Relaxed point defects in SrPd2As2 (P4/mmm)

Each is one defect in a periodic cell, named by the atoms that it adds and removes. Nearby atoms may have rearranged, and its site needn't be the most stable one. Unless it was free, the lattice is the bulk crystal's, which may come from another functional.

One interstitial H atom (As16HPd16Sr8), relaxed in r2SCAN with the lattice free:
41
Lattice="8.5716 -0.0037 5.5124 8.5716 -0.0037 -5.5124 -0.0037 8.5716 -5.5124" pbc="T T T"
Pd 8.616 6.385 -8.275
Pd 6.509 8.537 -8.275
Pd 10.72 8.527 -8.275
As 6.468 6.387 -6.867
As 10.76 6.385 -6.859
Sr 8.615 4.241 -5.57
Sr 4.329 4.242 -5.505
Sr 4.334 8.521 -5.52
Sr 8.613 8.527 -5.505
Sr 12.906 8.517 -5.517
As 6.451 2.085 -4.196
As 10.796 2.059 -4.212
As 2.188 6.389 -4.178
As 6.468 6.387 -4.178
As 10.771 6.405 -4.196
As 15.04 6.383 -4.17
Pd 4.327 2.107 -2.762
Pd 12.9 2.132 -2.762
Pd 8.622 2.201 -2.762
H 8.888 3.967 -2.762
Pd 2.195 4.241 -2.762
Pd 6.502 4.233 -2.762
Pd 10.654 4.234 -2.762
Pd 15.042 4.236 -2.762
Pd 12.89 6.342 -2.762
Pd 4.329 6.381 -2.762
Pd 8.623 6.354 -2.762
Pd 6.475 8.527 -2.762
Pd 10.748 8.528 -2.762
As 2.192 2.096 -1.341
As 6.451 2.085 -1.329
As 10.796 2.059 -1.313
As 15.042 2.092 -1.347
As 6.468 6.387 -1.347
As 10.771 6.405 -1.329
Sr 4.329 4.242 -0.02
Sr 8.615 4.24 0.045
Sr 8.613 8.527 -0.02
As 6.47 2.096 1.334
As 10.763 2.092 1.329
Pd 8.618 2.089 2.75
